Relaxed structures from a DFT study of an N vacancy near the interface of Si2N2O on Si(001)

They can include metastable forms and reference structures, such as a clean host or a free molecule. Learned potentials proposed many of the starting structures, and made any amorphous part.

A reaction's end (H10N49O25Si161, charge +1), relaxed in HSE06:
245
Lattice="11.5491 0 0 0 11.5491 0 -0.0578 0.2343 28.0609" pbc="T T T"
O 7.293 7.432 0.046
N 11.308 0.185 0.163
N 3.481 3.27 0.353
Si 9.454 3.869 0.735
Si 6.551 11.457 0.7
Si 1.344 0.286 0.923
Si 5.079 3.648 0.93
Si 5.879 7.611 0.888
Si 9.688 0.074 0.982
Si 1.311 7.772 0.963
Si 10.43 7.781 1.02
Si 2.066 3.967 1.155
Si 5.807 1.78 2.128
Si 9.594 5.836 2.094
Si 5.968 9.623 2.125
Si 1.869 9.791 2.09
Si 5.565 5.678 2.188
Si 9.504 2.031 2.263
Si 9.733 9.663 2.268
Si 1.653 2.047 2.432
Si 1.901 5.949 2.361
Si 3.891 9.745 3.392
Si 3.795 1.896 3.496
Si 7.621 5.796 3.457
Si 7.611 1.975 3.613
Si 11.454 5.755 3.601
Si 7.778 9.608 3.601
Si 0.061 9.738 3.644
Si 3.807 5.914 3.689
Si 11.337 2.034 3.756
Si 3.82 3.87 4.869
Si 7.658 3.929 4.91
Si 7.67 7.687 4.925
Si 11.516 7.748 4.923
Si 3.853 7.883 4.917
Si 3.819 11.581 4.899
Si 7.686 11.573 4.933
Si 11.492 0.072 5.029
Si 11.462 3.94 5.06
Si 1.913 0.071 6.301
Si 5.745 0.06 6.27
Si 1.918 3.894 6.273
Si 5.728 3.937 6.254
Si 9.529 3.939 6.348
Si 9.592 7.742 6.306
Si 1.911 7.782 6.272
Si 5.755 7.799 6.304
Si 9.564 11.599 6.353
Si 5.75 2.014 7.613
Si 1.932 5.83 7.612
Si 5.725 5.844 7.641
Si 1.914 2 7.653
Si 9.571 2.002 7.676
Si 9.578 5.843 7.701
Si 1.889 9.698 7.655
Si 5.752 9.722 7.668
Si 9.568 9.674 7.69
Si 3.838 2.036 8.993
Si 7.646 2.022 9.016
Si 11.525 2.015 8.997
Si 0.007 5.812 8.984
Si 3.814 5.83 9.016
Si 7.64 5.848 9.031
Si 3.819 9.724 9.019
Si 11.524 9.699 9.021
Si 7.649 9.729 9.055
Si 0.005 7.736 10.323
Si 3.82 7.77 10.332
Si -0.018 0.108 10.357
Si 3.832 0.14 10.359
Si 7.654 0.133 10.401
Si -0.006 3.915 10.397
Si 3.812 3.919 10.415
Si 7.654 3.921 10.411
Si 7.64 7.78 10.364
Si 9.615 7.752 11.636
Si 9.612 0.128 11.712
Si 1.912 0.189 11.716
Si 1.916 7.782 11.697
Si 5.715 7.754 11.709
Si 5.722 0.154 11.763
Si 1.894 3.922 11.813
Si 5.729 3.91 11.788
Si 9.607 3.918 11.752
Si 9.632 9.687 12.94
Si 1.909 9.772 12.949
Si 5.694 9.711 12.983
Si 5.741 5.847 13.11
Si 1.924 5.896 13.115
Si 9.576 5.881 13.053
Si 5.723 2.038 13.241
Si 9.657 2.007 13.155
Si 1.893 2.023 13.253
Si 7.672 9.583 14.19
Si 3.774 9.747 14.338
Si 0.006 9.875 14.274
Si 11.495 6.016 14.383
Si 7.739 1.964 14.505
Si 3.853 5.844 14.512
Si 7.674 5.808 14.454
Si 3.8 2.031 14.693
Si 11.511 2.076 14.664
Si -0.025 8.035 15.638
Si 7.675 11.402 15.589
Si 7.602 7.79 15.705
Si 3.779 7.857 15.718
Si 0.009 4.208 15.838
Si 7.827 3.913 15.871
Si 3.814 11.501 15.902
Si 11.445 11.556 15.93
Si 3.828 4.04 16.081
Si 9.557 8.26 16.879
Si 5.859 10.736 16.889
Si 5.668 8.224 17.036
Si 1.84 7.94 17.051
Si 5.929 3.691 17.221
Si 1.842 11.219 17.243
Si 9.383 11.155 17.163
Si 9.731 4.445 17.286
Si 1.813 4.679 17.301
N 1.852 9.554 17.929
O 9.316 1.024 18.028
N 1.673 6.342 17.976
N 9.124 9.616 18.038
N 6.104 2.236 18.284
H 10.037 3.39 18.274
Si 9.753 6.606 18.413
O 5.365 7.297 18.405
O 1.533 3.599 18.533
N 1.979 0.761 18.627
N 6.393 4.72 18.599
Si 6.185 0.543 18.722
N 8.252 7.176 19.065
Si 5.553 5.99 19.357
Si 8.317 8.871 19.443
Si 8.891 1.491 19.507
Si 1.762 2.303 19.462
Si 6.68 3.304 19.515
Si 1.1 6.614 19.606
N 11.002 7.064 19.601
Si 1.598 9.559 19.62
N 4.871 11.289 19.606
Si 3.329 0.416 19.748
N 7.525 0.515 19.885
N 4.133 5.145 19.86
H 7.948 6.704 19.91
O 6.843 9.441 19.88
N 8.273 3.04 19.999
N 3.372 2.124 20.092
O 0.039 9.698 20.058
N 2.065 7.997 20.165
O 10.191 1.254 20.451
N 2.529 10.656 20.588
Si 4.154 3.523 20.683
Si 10.833 8.398 20.703
Si 5.546 10.062 20.688
O 6.251 6.45 20.834
O 5.742 3.211 20.86
N 1.414 5.504 20.853
N 9.209 8.766 20.934
N 0.852 2.643 20.987
Si 3.13 5.711 21.12
N 4.769 8.62 21.316
Si 3.153 8.031 21.505
Si 7.514 0.334 21.59
Si 10.893 2.143 21.619
Si 8.441 3.256 21.716
Si 1.434 4.06 21.804
O 10.043 3.523 21.872
N 3.164 4.152 21.927
N 6.05 11.114 21.979
Si 5.872 7.47 22.05
H 7.674 4.403 22.166
O 11.497 8.12 22.165
Si 2.429 10.605 22.268
N 8.718 10.949 22.332
N 8.062 1.748 22.502
Si 8.671 9.263 22.474
N 7.129 8.44 22.756
N 2.587 8.991 22.842
O 1.083 11.275 22.826
O 3.62 11.455 22.89
N 10.79 1.381 23.192
Si 5.154 0.197 23.257
H 2.508 6.457 23.29
Si 9.161 0.683 23.397
N 5.106 1.911 23.367
H 5.964 2.445 23.351
N 0.874 4.329 23.503
H 2.084 5.811 23.459
N 5.179 6.333 23.462
H 6.73 8.827 23.61
Si 11.076 8.002 23.725
O 7.87 5.993 23.803
Si 0.8 0.942 23.86
N 2.162 2.03 23.918
N 10.485 6.439 23.949
N 9.729 9.079 23.903
Si 3.833 2.414 24.337
Si 3.824 5.728 24.365
Si 11.295 5.083 24.506
Si 2.245 9.164 24.517
N 3.489 4.115 24.561
Si 6.46 5.959 24.565
Si 1.851 3.525 24.698
Si 9.136 5.869 24.781
N 0.917 8.062 24.787
H 1.85 10.515 24.797
N 5.488 11.265 24.853
N 8.542 11.537 24.891
N 9.845 4.302 25.023
O 6.474 4.483 25.241
H 5.246 10.335 25.168
Si 9.197 9.995 25.27
O 0.567 0.559 25.421
N 3.188 6.6 25.646
O 3.508 9.107 25.599
O 6.367 7.143 25.681
N 4.076 1.917 25.988
N 0.59 5.509 25.982
Si 1.453 6.936 25.983
Si 5.431 0.893 26.097
N 6.846 1.919 26.125
O 8.054 9.155 26.075
O 8.81 6.619 26.183
N 9.801 1.691 26.303
O 10.388 10.425 26.294
Si 8.256 0.947 26.36
N 1.573 3.15 26.352
Si 10.972 0.409 26.536
Si 9.737 3.38 26.461
Si 6.846 3.587 26.593
Si 7.638 7.68 26.555
Si 3.511 7.921 26.722
Si 2.91 2.351 27.174
Si 0.757 4.339 27.301
N 8.34 3.834 27.36
N 1.924 7.757 27.42
O 5.457 11.605 27.491
O 5.746 4.168 27.577
N 10.748 3.911 27.724
H 9.978 8.123 27.661
O 2.372 0.945 27.817
O 4.666 8.052 27.791
N 8.136 0.27 27.998

A reaction's end (H10N49O25Si161, charge +1), relaxed in HSE06:
245
Lattice="11.5491 0 0 0 11.5491 0 -0.0578 0.2343 28.0609" pbc="T T T"
O 7.284 7.45 0.045
N 11.3 0.199 0.165
N 3.47 3.293 0.366
Si 9.446 3.883 0.722
Si 6.542 11.466 0.694
Si 1.34 0.302 0.92
Si 5.07 3.667 0.931
Si 5.872 7.625 0.888
Si 9.682 0.085 0.985
Si 1.3 7.78 0.959
Si 10.42 7.79 1.023
Si 2.05 3.991 1.153
Si 5.796 1.79 2.121
Si 9.586 5.842 2.094
Si 5.963 9.633 2.127
Si 1.861 9.8 2.085
Si 5.56 5.691 2.189
Si 9.498 2.044 2.258
Si 9.727 9.671 2.269
Si 1.643 2.064 2.429
Si 1.892 5.964 2.367
Si 3.883 9.749 3.39
Si 3.786 1.901 3.493
Si 7.615 5.799 3.459
Si 7.604 1.978 3.606
Si 11.445 5.759 3.603
Si 7.773 9.614 3.602
Si 0.057 9.742 3.643
Si 3.8 5.918 3.691
Si 11.33 2.038 3.755
Si 3.816 3.872 4.869
Si 7.653 3.929 4.908
Si 7.666 7.69 4.925
Si 11.51 7.751 4.923
Si 3.849 7.887 4.918
Si 3.813 11.585 4.896
Si 7.682 11.578 4.931
Si 11.486 0.074 5.028
Si 11.456 3.941 5.061
Si 1.909 0.069 6.3
Si 5.74 0.058 6.267
Si 1.914 3.891 6.273
Si 5.724 3.934 6.254
Si 9.523 3.935 6.348
Si 9.587 7.741 6.307
Si 1.907 7.781 6.271
Si 5.751 7.797 6.304
Si 9.56 11.597 6.353
Si 5.748 2.009 7.613
Si 1.93 5.826 7.612
Si 5.723 5.84 7.641
Si 1.912 1.996 7.652
Si 9.568 1.998 7.677
Si 9.575 5.839 7.702
Si 1.887 9.695 7.654
Si 5.75 9.719 7.668
Si 9.565 9.671 7.691
Si 3.837 2.027 8.993
Si 7.643 2.01 9.017
Si 11.523 2.006 8.996
Si 0.005 5.804 8.984
Si 3.813 5.822 9.016
Si 7.637 5.84 9.034
Si 3.817 9.717 9.019
Si 11.522 9.692 9.02
Si 7.647 9.72 9.057
Si 0.005 7.727 10.323
Si 3.821 7.761 10.333
Si -0.019 0.098 10.358
Si 3.832 0.13 10.361
Si 7.653 0.12 10.405
Si -0.006 3.904 10.396
Si 3.813 3.909 10.413
Si 7.653 3.908 10.41
Si 7.64 7.771 10.369
Si 9.618 7.737 11.639
Si 9.613 0.111 11.715
Si 1.912 0.175 11.717
Si 5.713 7.743 11.714
Si 1.917 7.769 11.697
Si 5.721 0.137 11.768
Si 1.895 3.907 11.81
Si 5.729 3.893 11.788
Si 9.607 3.901 11.75
Si 9.636 9.67 12.946
Si 5.692 9.696 12.995
Si 1.912 9.758 12.95
Si 5.746 5.829 13.109
Si 1.928 5.878 13.11
Si 9.58 5.861 13.051
Si 5.724 2.021 13.244
Si 9.658 1.989 13.156
Si 1.895 2.008 13.254
Si 7.676 9.565 14.196
Si 0.014 9.849 14.281
Si 11.5 5.981 14.38
Si 3.768 9.73 14.351
Si 7.742 1.947 14.508
Si 3.855 5.82 14.507
Si 7.68 5.792 14.453
Si 3.8 2.012 14.697
Si 11.514 2.055 14.665
Si -0.024 7.995 15.631
Si 7.681 11.385 15.592
Si 3.785 7.827 15.716
Si 7.609 7.769 15.711
Si 0.014 4.179 15.846
Si 7.834 3.898 15.87
Si 3.816 11.487 15.919
Si 11.45 11.537 15.932
Si 3.831 4.021 16.08
Si 9.568 8.232 16.883
Si 5.867 10.715 16.891
Si 1.84 7.87 17.036
Si 5.67 8.199 17.039
Si 5.934 3.684 17.212
Si 9.395 11.137 17.163
Si 9.737 4.425 17.292
Si 1.819 4.614 17.318
Si 1.837 11.178 17.255
N 1.842 9.498 17.903
O 9.335 1.005 18.031
N 1.671 6.284 17.996
N 9.149 9.596 18.035
N 6.107 2.224 18.269
H 10.051 3.366 18.273
Si 9.759 6.585 18.426
O 5.353 7.271 18.404
O 1.567 3.496 18.53
N 6.406 4.708 18.595
Si 6.197 0.535 18.712
N 1.932 0.621 18.736
N 8.264 7.164 19.079
Si 5.554 5.967 19.359
Si 8.349 8.86 19.446
Si 8.904 1.485 19.504
Si 1.757 2.224 19.507
Si 6.697 3.286 19.499
Si 1.096 6.574 19.622
N 11.011 7.051 19.621
Si 1.545 9.508 19.569
N 4.896 11.245 19.6
Si 3.351 0.319 19.772
N 4.143 5.072 19.837
N 7.528 0.523 19.882
H 7.948 6.7 19.924
O 6.891 9.454 19.872
N 8.289 3.038 19.981
O 0.021 9.692 20.046
N 3.38 2.024 20.098
N 2.067 7.962 20.154
O 10.193 1.242 20.46
N 2.611 10.433 20.636
Si 4.171 3.423 20.679
Si 10.833 8.386 20.726
Si 5.626 10.082 20.701
O 5.761 3.155 20.843
O 6.217 6.458 20.825
N 1.411 5.47 20.872
N 9.219 8.766 20.945
N 0.852 2.608 21.003
Si 3.103 5.553 21.067
N 4.818 8.663 21.298
Si 3.139 8.52 21.357
Si 7.531 0.366 21.594
Si 10.88 2.142 21.633
Si 8.447 3.276 21.7
H 3.543 6.824 21.727
O 10.049 3.54 21.84
Si 1.415 4.015 21.859
N 3.156 4.052 21.893
N 6.065 11.161 21.984
H 7.68 4.433 22.13
Si 5.863 7.454 22.083
O -0.028 8.155 22.177
Si 2.4 10.691 22.336
N 8.731 10.972 22.329
N 8.07 1.776 22.5
Si 8.67 9.283 22.479
N 7.131 8.461 22.74
O 1.049 11.384 22.78
O 3.624 11.593 22.757
N 2.613 9.086 22.878
Si 5.147 0.272 23.239
N 10.768 1.421 23.22
H 2.558 6.235 23.283
Si 9.155 0.705 23.414
N 5.12 1.98 23.385
H 5.989 2.495 23.426
N 5.183 6.386 23.43
N 0.818 4.273 23.495
H 6.766 8.784 23.636
Si 11.077 8.022 23.738
O 7.839 6.011 23.817
Si 0.793 1.017 23.886
N 2.173 2.061 23.945
N 10.474 6.461 23.935
N 9.725 9.1 23.904
Si 3.652 5.846 24.195
Si 3.846 2.502 24.363
N 3.481 4.179 24.55
Si 11.287 5.095 24.48
Si 6.408 5.962 24.564
Si 2.241 9.195 24.553
Si 1.859 3.584 24.703
H 1.87 10.575 24.742
Si 9.119 5.891 24.774
N 0.903 8.114 24.803
N 5.42 11.302 24.83
N 8.519 11.551 24.893
N 9.829 4.326 25.012
H 5.212 10.36 25.133
O 6.46 4.479 25.229
Si 9.179 10.009 25.273
O 0.554 0.57 25.425
N 3.193 6.646 25.642
O 6.343 7.139 25.695
O 3.477 9.169 25.653
N 0.6 5.519 25.946
N 4.081 1.962 26.006
Si 1.473 6.948 25.963
Si 5.411 0.913 26.097
N 6.835 1.929 26.127
O 8.028 9.165 26.06
O 8.807 6.645 26.18
N 9.79 1.709 26.3
O 10.365 10.446 26.299
Si 8.245 0.965 26.366
N 1.569 3.17 26.356
Si 9.726 3.404 26.447
Si 10.958 0.427 26.54
Si 7.617 7.686 26.549
Si 6.831 3.602 26.585
Si 3.501 7.929 26.733
Si 2.902 2.38 27.178
Si 0.75 4.366 27.286
N 8.329 3.847 27.352
N 1.905 7.759 27.426
O 5.457 11.601 27.477
O 5.744 4.185 27.583
N 10.738 3.941 27.708
H 9.964 8.133 27.665
O 2.37 0.966 27.819
O 4.649 8.079 27.812
N 8.13 0.282 28.001
